Relaxed structures: BeCu2SnTe4

In BeCu2SnTe4, one Te atom in 16 was replaced by S, As or Bi. All runs used one cell of 32 atoms, in which the atoms and the lattice relaxed.

BeCu2SnTe4 (I-4), relaxed in r2SCAN+rVV10:
{"group": "I-4", "cell": {"a": 5.997, "c": 11.859}, "sites": [["Be", "2b", 0, 0, 0.5], ["Cu", "2a", 0, 0, 0], ["Cu", "2c", 0, 0.5, 0.25], ["Sn", "2d", 0, 0.5, 0.75], ["Te", "8g", 0.2252, 0.2588, 0.3866]]}

BeCu2SnTe4 (I-4), relaxed in HSE12s:
{"group": "I-4", "cell": {"a": 6.058, "c": 11.916}, "sites": [["Be", "2b", 0, 0, 0.5], ["Cu", "2a", 0, 0, 0], ["Cu", "2c", 0, 0.5, 0.25], ["Sn", "2d", 0, 0.5, 0.75], ["Te", "8g", 0.2268, 0.2502, 0.3861]]}

S substituting for Te in BeCu2SnTe4 (I-4), 1 in 16, relaxed in r2SCAN:
32
Lattice="5.9887 5.9832 -0.0085 5.9913 -5.9857 0.0136 -0.0063 6.0065 -11.8227" pbc="T T T"
Be 3.023 2.995 -11.76
Cu 5.975 0.043 -11.735
Te 7.642 1.523 -10.428
Te 4.393 4.579 -10.444
Te 10.276 4.585 -10.417
Te 7.65 7.416 -10.427
Cu 3.008 6.029 -8.858
Sn 5.972 8.994 -8.876
Sn 6.045 3.088 -8.753
Cu 8.792 5.838 -8.68
S 7.431 4.625 -7.269
Te 1.551 4.651 -7.256
Te 4.435 1.346 -7.248
Te 4.464 7.355 -7.231
Cu 8.81 3.166 -6.066
Be 6.129 5.836 -6.075
Be 5.977 0.009 -5.896
Cu 2.983 2.983 -5.904
Te 4.581 -1.554 -4.615
Te 1.342 1.476 -4.623
Te 7.341 1.585 -4.601
Te 4.684 4.415 -4.614
Cu 5.973 -3.012 -3.02
Sn 9.036 0.035 -3.01
Sn 3 0.007 -2.94
Cu 6.02 3.017 -2.933
Te 7.454 -1.636 -1.421
Te 4.561 1.657 -1.328
Te 10.559 1.655 -1.332
Te 7.455 4.356 -1.273
Be 8.987 -2.963 -0.006
Cu 6.03 -0.003 -0.018

S substituting for Te in BeCu2SnTe4 (I-4), 1 in 16, relaxed in PBEsol:
32
Lattice="5.9342 5.9302 -0.0087 5.9361 -5.9321 0.0125 -0.0048 5.9523 -11.7187" pbc="T T T"
Be 2.995 2.968 -11.651
Cu 5.92 0.041 -11.629
Te 7.586 1.494 -10.351
Te 4.346 4.551 -10.363
Te 10.167 4.562 -10.338
Te 7.593 7.332 -10.343
Cu 2.988 5.98 -8.777
Sn 5.915 8.915 -8.801
Sn 5.995 3.058 -8.675
Cu 8.711 5.785 -8.599
Te 4.378 1.319 -7.176
Te 1.552 4.621 -7.184
S 7.39 4.594 -7.197
Te 4.409 7.286 -7.144
Cu 8.723 3.137 -6.022
Be 6.075 5.783 -6.023
Cu 2.951 2.954 -5.853
Be 5.92 0.003 -5.845
Te 4.542 -1.56 -4.59
Te 1.315 1.473 -4.592
Te 7.261 1.585 -4.575
Te 4.653 4.361 -4.589
Cu 5.913 -2.987 -2.998
Sn 8.959 0.04 -2.987
Sn 2.977 0.01 -2.913
Cu 5.97 2.993 -2.907
Te 7.372 -1.631 -1.408
Te 4.539 1.655 -1.304
Te 10.477 1.654 -1.305
Te 7.375 4.31 -1.248
Be 8.902 -2.935 -0.012
Cu 5.978 -0.007 -0.019

S substituting for Te in BeCu2SnTe4 (I-4), 1 in 16, relaxed in HSE12s:
32
Lattice="6.0244 6.0104 -0.0144 6.0287 -6.0147 0.0173 -0.005 6.0443 -11.8176" pbc="T T T"
Be 3.049 3.025 -11.759
Cu 6.022 0.057 -11.725
Te 7.684 1.597 -10.41
Te 4.427 4.575 -10.435
Te 10.36 4.575 -10.409
Te 7.697 7.511 -10.429
Cu 3.018 6.068 -8.852
Sn 6.01 9.039 -8.877
Sn 6.063 3.109 -8.759
Cu 8.851 5.883 -8.685
S 7.399 4.626 -7.291
Te 1.514 4.672 -7.257
Te 4.517 1.379 -7.24
Te 4.543 7.394 -7.235
Cu 8.866 3.173 -6.053
Be 6.148 5.853 -6.083
Be 6.02 0.014 -5.891
Cu 2.989 3.003 -5.894
Te 4.61 -1.516 -4.609
Te 1.358 1.426 -4.623
Te 7.398 1.544 -4.584
Te 4.699 4.478 -4.606
Cu 6.02 -3.028 -3.025
Sn 9.095 0.034 -3.002
Sn 3.019 0.005 -2.943
Cu 6.055 3.03 -2.927
Te 7.55 -1.637 -1.422
Te 4.538 1.655 -1.332
Te 10.587 1.657 -1.341
Te 7.551 4.385 -1.283
Be 9.046 -2.97 0
Cu 6.072 0.001 -0.024

S substituting for Te in BeCu2SnTe4 (I-4), 1 in 16, relaxed in HSE06:
32
Lattice="6.0061 5.9948 -0.0131 6.0101 -5.9988 0.016 -0.005 6.0259 -11.8242" pbc="T T T"
Be 3.038 3.013 -11.765
Cu 6.001 0.053 -11.733
Te 7.664 1.572 -10.422
Te 4.41 4.572 -10.444
Te 10.321 4.573 -10.418
Te 7.677 7.473 -10.434
Cu 3.012 6.048 -8.857
Sn 5.992 9.014 -8.882
Sn 6.049 3.097 -8.763
Cu 8.822 5.862 -8.688
S 7.399 4.619 -7.289
Te 1.524 4.661 -7.259
Te 4.487 1.365 -7.245
Te 4.513 7.373 -7.236
Cu 8.838 3.167 -6.059
Be 6.132 5.843 -6.082
Be 6 0.012 -5.895
Cu 2.985 2.995 -5.9
Te 4.597 -1.526 -4.613
Te 1.352 1.44 -4.626
Te 7.371 1.555 -4.592
Te 4.691 4.455 -4.61
Cu 5.998 -3.02 -3.025
Sn 9.065 0.033 -3.005
Sn 3.009 0.005 -2.943
Cu 6.037 3.022 -2.93
Te 7.511 -1.637 -1.422
Te 4.539 1.655 -1.331
Te 10.566 1.655 -1.339
Te 7.512 4.37 -1.28
Be 9.017 -2.964 -0.002
Cu 6.053 0 -0.022

As substituting for Te in BeCu2SnTe4 (I-4), 1 in 16, relaxed in r2SCAN:
32
Lattice="5.9721 5.9689 0.0013 5.9813 -5.9781 0.0048 -0.0106 5.9769 -11.9335" pbc="T T T"
Cu 5.964 0.008 -11.898
Be 2.995 2.97 -11.899
Be 8.945 2.971 -11.922
Cu 5.956 5.959 -11.927
Te 10.274 4.534 -10.553
Te 7.58 1.477 -10.532
Te 4.348 4.507 -10.54
Te 7.606 7.374 -10.547
Cu 2.983 5.987 -8.956
Sn 5.953 8.949 -8.948
Sn 6.105 3.145 -8.796
Cu 8.844 5.85 -8.841
Te 4.426 1.346 -7.369
Te 1.541 4.626 -7.324
As 7.54 4.664 -7.258
Te 4.419 7.318 -7.309
Cu 8.866 3.094 -6.085
Be 6.07 5.888 -6.074
Be 5.948 0.014 -5.986
Cu 2.998 2.965 -5.976
Te 7.329 1.572 -4.652
Te 4.612 -1.56 -4.634
Te 1.337 1.528 -4.634
Te 4.655 4.413 -4.645
Cu 5.968 -3.003 -3.004
Sn 2.982 -0.006 -2.989
Sn 8.967 -0.011 -3.02
Cu 5.985 2.983 -2.984
Te 7.413 -1.651 -1.368
Te 4.539 1.637 -1.356
Te 10.508 1.622 -1.352
Te 7.415 4.323 -1.324

As substituting for Te in BeCu2SnTe4 (I-4), 1 in 16, relaxed in PBEsol:
32
Lattice="5.9147 5.9146 0 5.9262 -5.926 0.0048 -0.0105 5.925 -11.8348" pbc="T T T"
Cu 5.906 0.005 -11.8
Be 2.965 2.943 -11.803
Cu 5.899 5.906 -11.829
Be 2.935 8.866 -11.831
Te 7.515 1.45 -10.453
Te 4.299 4.476 -10.461
Te 10.164 4.505 -10.478
Te 7.546 7.294 -10.473
Cu 2.954 5.933 -8.882
Sn 5.897 8.87 -8.877
Cu 8.761 5.801 -8.778
Sn 6.054 3.121 -8.719
Te 4.372 1.325 -7.307
Te 1.54 4.596 -7.251
As 7.489 4.636 -7.179
Te 4.363 7.244 -7.237
Cu 8.796 3.054 -6.031
Be 6.005 5.847 -6.019
Be 5.891 0.014 -5.936
Cu 2.972 2.941 -5.93
Te 4.58 -1.561 -4.607
Te 1.315 1.531 -4.608
Te 7.251 1.571 -4.626
Te 4.625 4.364 -4.62
Cu 5.91 -2.978 -2.978
Sn 2.953 -0.007 -2.965
Sn 8.878 -0.017 -2.997
Cu 5.929 2.957 -2.962
Te 7.329 -1.651 -1.343
Te 4.51 1.631 -1.337
Te 10.419 1.612 -1.332
Te 7.33 4.273 -1.302

Bi substituting for Te in BeCu2SnTe4 (I-4), 1 in 16, relaxed in r2SCAN:
32
Lattice="6.0073 6.0088 0.0201 6.0119 -6.0135 -0.0104 -0.0121 5.981 -12.0142" pbc="T T T"
Cu 5.939 5.963 -11.997
Be 2.968 8.939 -11.995
Te 7.6 1.4 -10.657
Te 4.308 4.482 -10.653
Te 10.365 4.492 -10.671
Te 7.609 7.407 -10.651
Cu 9.073 6.015 -9.077
Sn 6.09 3.087 -8.981
Cu 2.979 5.974 -9.03
Sn 6.008 8.992 -8.988
Te 4.445 1.354 -7.42
Te 1.538 4.639 -7.365
Te 4.445 7.315 -7.391
Bi 7.685 4.705 -7.248
Be 5.99 0.012 -6.045
Cu 3.018 2.992 -6.018
Cu 9.118 2.929 -5.945
Be 5.99 6.059 -5.931
Te 7.366 1.56 -4.669
Te 4.689 -1.551 -4.625
Te 1.35 1.598 -4.612
Te 4.649 4.462 -4.646
Cu 6.008 -3.003 -2.961
Sn 2.984 -0.014 -3.005
Sn 8.969 -0.042 -2.999
Cu 5.991 2.984 -3.022
Te 4.542 1.638 -1.379
Te 10.533 1.615 -1.368
Te 7.435 4.328 -1.373
Te 7.436 -1.664 -1.306
Be 8.994 2.98 -0.001
Cu 5.996 5.992 -0.013

Bi substituting for Te in BeCu2SnTe4 (I-4), 1 in 16, relaxed in PBEsol:
32
Lattice="5.9479 5.9506 0.0197 5.9529 -5.9556 -0.01 -0.0123 5.9238 -11.9261" pbc="T T T"
Cu 5.872 5.907 -11.906
Be 2.937 8.845 -11.904
Te 7.527 1.368 -10.585
Te 4.252 4.447 -10.582
Te 10.249 4.456 -10.605
Te 7.541 7.319 -10.588
Cu 2.944 5.911 -8.965
Cu 8.982 5.957 -9.019
Sn 6.035 3.062 -8.91
Sn 5.954 8.908 -8.922
Te 4.384 1.334 -7.362
Te 1.537 4.61 -7.293
Te 4.39 7.228 -7.337
Bi 7.626 4.674 -7.172
Be 5.932 0.023 -6.001
Cu 2.996 2.971 -5.976
Cu 9.049 2.895 -5.898
Be 5.927 6.02 -5.879
Te 7.287 1.569 -4.65
Te 4.664 -1.545 -4.601
Te 1.329 1.612 -4.591
Te 4.625 4.407 -4.628
Sn 8.87 -0.054 -2.982
Sn 2.949 -0.016 -2.986
Cu 5.931 2.954 -2.999
Cu 5.949 -2.973 -2.932
Te 4.509 1.632 -1.36
Te 10.437 1.603 -1.354
Te 7.344 -1.662 -1.27
Te 7.344 4.272 -1.35
Be 8.904 2.945 -0.005
Cu 5.931 5.93 -0.016

Bi substituting for Te in BeCu2SnTe4 (I-4), 1 in 16, relaxed in r2SCAN+rVV10:
32
Lattice="5.9742 5.9754 0.0213 5.9802 -5.9814 -0.0103 -0.014 5.9471 -11.9565" pbc="T T T"
Cu 5.901 5.929 -11.938
Be 2.951 8.886 -11.936
Te 7.556 1.387 -10.606
Te 4.278 4.457 -10.602
Te 10.306 4.467 -10.621
Te 7.566 7.358 -10.6
Cu 2.96 5.94 -8.987
Cu 9.023 5.98 -9.034
Sn 6.059 3.075 -8.936
Sn 5.975 8.942 -8.943
Te 4.417 1.347 -7.386
Te 4.417 7.269 -7.355
Te 1.532 4.616 -7.326
Bi 7.651 4.682 -7.206
Be 5.957 0.014 -6.017
Cu 3.002 2.975 -5.99
Cu 9.075 2.911 -5.913
Be 5.957 6.027 -5.901
Te 4.671 -1.545 -4.603
Te 1.34 1.595 -4.591
Te 7.324 1.557 -4.649
Te 4.625 4.434 -4.624
Sn 2.966 -0.017 -2.993
Sn 8.917 -0.045 -2.986
Cu 5.957 2.966 -3.007
Cu 5.977 -2.987 -2.943
Te 4.518 1.629 -1.372
Te 10.477 1.606 -1.361
Te 7.39 4.3 -1.363
Te 7.393 -1.657 -1.294
Be 8.943 2.959 0
Cu 5.962 5.957 -0.014

Bi substituting for Te in BeCu2SnTe4 (I-4), 1 in 16, relaxed in HSE06:
32
Lattice="6.0134 5.9934 0.0319 6.0609 -6.0409 -0.0212 -0.0345 5.9643 -11.9936" pbc="T T T"
Cu 5.939 5.928 -11.984
Te 7.623 1.4 -10.651
Te 10.406 4.403 -10.653
Te 4.303 4.424 -10.639
Te 7.606 7.388 -10.61
Cu 9.123 5.972 -9.069
Sn 6.099 3.063 -8.995
Cu 2.966 5.96 -9.022
Sn 6.001 8.959 -8.967
Te 4.475 1.329 -7.39
Te 1.483 4.626 -7.356
Te 4.486 7.283 -7.367
Bi 7.687 4.629 -7.2
Be 6.007 -0.03 -6.043
Cu 3.001 2.976 -6.003
Cu 9.193 2.853 -5.917
Be 6.011 6.012 -5.93
Te 7.376 1.501 -4.662
Te 4.707 -1.543 -4.603
Te 1.343 1.546 -4.592
Te 4.628 4.477 -4.626
Cu 6.055 -3.032 -2.956
Sn 2.996 -0.026 -3.004
Sn 9.02 -0.049 -3.009
Cu 6 2.971 -3.018
Te 4.518 1.622 -1.375
Te 10.543 1.58 -1.354
Te 7.488 4.302 -1.362
Te 7.52 -1.665 -1.322
Be 9.021 2.943 0.004
Be 2.985 2.96 0.006
Cu 6.012 5.979 -0.01
